Relaxed structures: CsSnSb

In CsSnSb, one Sb atom in 8 was replaced by Si, Te or Bi. All runs used one cell of 24 atoms, in which the atoms and the lattice relaxed.

Si substituting for Sb in CsSnSb (P63mc), 1 in 8, spin-polarized, relaxed in r2SCAN (VASP):
{"group": "P3m1", "cell": {"a": 8.977, "c": 14.173}, "sites": [["Cs", "1a", 0, 0, 0.9964], ["Cs", "1c", "2/3", "1/3", 0.5038], ["Cs", "3d", 0.1616, 0.3231, 0.4952], ["Cs", "3d", 0.5022, 0.0044, 0.0069], ["Sb", "1c", "2/3", "1/3", 0.8065], ["Sb", "3d", 0.1687, 0.3373, 0.8064], ["Sb", "3d", 0.5004, 0.0007, 0.3062], ["Si", "1a", 0, 0, 0.2977], ["Sn", "1b", "1/3", "2/3", 0.2113], ["Sn", "1b", "1/3", "2/3", 0.7052], ["Sn", "3d", 0.3147, 0.1574, 0.217], ["Sn", "3d", 0.3319, 0.1659, 0.7101]]}

Si substituting for Sb in CsSnSb (P63mc), 1 in 8, spin-polarized, relaxed in PBEsol (VASP) (doubtful):
{"group": "P3m1", "cell": {"a": 8.895, "c": 13.841}, "sites": [["Cs", "1a", 0, 0, 0.9969], ["Cs", "1c", "2/3", "1/3", 0.5028], ["Cs", "3d", 0.1623, 0.3246, 0.4934], ["Cs", "3d", 0.5026, 0.0052, 0.0075], ["Sb", "1c", "2/3", "1/3", 0.8075], ["Sb", "3d", 0.1688, 0.3377, 0.8081], ["Sb", "3d", 0.5013, 0.0025, 0.3061], ["Si", "1a", 0, 0, 0.3048], ["Sn", "1b", "1/3", "2/3", 0.2107], ["Sn", "1b", "1/3", "2/3", 0.7041], ["Sn", "3d", 0.3108, 0.1554, 0.2157], ["Sn", "3d", 0.3312, 0.1656, 0.7091]]}

Te substituting for Sb in CsSnSb (P63mc), 1 in 8, spin-polarized, relaxed in r2SCAN (VASP):
{"group": "P3m1", "cell": {"a": 9.077, "c": 14.247}, "sites": [["Cs", "1a", 0, 0, 0.0109], ["Cs", "1c", "2/3", "1/3", 0.505], ["Cs", "3d", 0.0025, 0.5012, 0.9977], ["Cs", "3d", 0.162, 0.3241, 0.5013], ["Sb", "1c", "2/3", "1/3", 0.8052], ["Sb", "3d", 0.001, 0.5005, 0.3125], ["Sb", "3d", 0.1657, 0.3313, 0.8064], ["Sn", "1b", "1/3", "2/3", 0.2134], ["Sn", "1b", "1/3", "2/3", 0.7108], ["Sn", "3d", 0.3328, 0.1664, 0.7101], ["Sn", "3d", 0.3669, 0.1835, 0.2089], ["Te", "1a", 0, 0, 0.2903]]}

Te substituting for Sb in CsSnSb (P63mc), 1 in 8, spin-polarized, relaxed in PBEsol (VASP):
{"group": "P3m1", "cell": {"a": 8.986, "c": 13.912}, "sites": [["Cs", "1a", 0, 0, 0.0098], ["Cs", "1c", "2/3", "1/3", 0.5038], ["Cs", "3d", 0.0028, 0.5014, 0.9974], ["Cs", "3d", 0.162, 0.3239, 0.5012], ["Sb", "1c", "2/3", "1/3", 0.8072], ["Sb", "3d", 0.0019, 0.501, 0.3146], ["Sb", "3d", 0.1656, 0.3313, 0.808], ["Sn", "1b", "1/3", "2/3", 0.2122], ["Sn", "1b", "1/3", "2/3", 0.7097], ["Sn", "3d", 0.3331, 0.1666, 0.7089], ["Sn", "3d", 0.3668, 0.1834, 0.2079], ["Te", "1a", 0, 0, 0.2897]]}

Bi substituting for Sb in CsSnSb (P63mc), 1 in 8, relaxed in r2SCAN (VASP):
{"group": "P3m1", "cell": {"a": 9.058, "c": 14.271}, "sites": [["Bi", "1a", 0, 0, 0.3087], ["Cs", "1a", 0, 0, 0.0032], ["Cs", "1c", "2/3", "1/3", 0.5004], ["Cs", "3d", 0.0004, 0.5002, 0.0007], ["Cs", "3d", 0.1688, 0.3375, 0.5031], ["Sb", "1c", "2/3", "1/3", 0.806], ["Sb", "3d", 0.1661, 0.3323, 0.8064], ["Sb", "3d", 0.5001, 0.0001, 0.3061], ["Sn", "1b", "1/3", "2/3", 0.21], ["Sn", "1b", "1/3", "2/3", 0.7117], ["Sn", "3d", 0.3335, 0.1668, 0.71], ["Sn", "3d", 0.3384, 0.1692, 0.2092]]}

Bi substituting for Sb in CsSnSb (P63mc), 1 in 8, relaxed in PBEsol (VASP):
{"group": "P3m1", "cell": {"a": 8.981, "c": 13.914}, "sites": [["Bi", "1a", 0, 0, 0.3098], ["Cs", "1a", 0, 0, 0.0026], ["Cs", "1c", "2/3", "1/3", 0.4998], ["Cs", "3d", 0.0008, 0.5004, 0.0001], ["Cs", "3d", 0.1687, 0.3374, 0.5028], ["Sb", "1c", "2/3", "1/3", 0.808], ["Sb", "3d", 0.0001, 0.5, 0.3077], ["Sb", "3d", 0.1661, 0.3321, 0.8079], ["Sn", "1b", "1/3", "2/3", 0.2088], ["Sn", "1b", "1/3", "2/3", 0.7107], ["Sn", "3d", 0.334, 0.167, 0.709], ["Sn", "3d", 0.3388, 0.1694, 0.208]]}
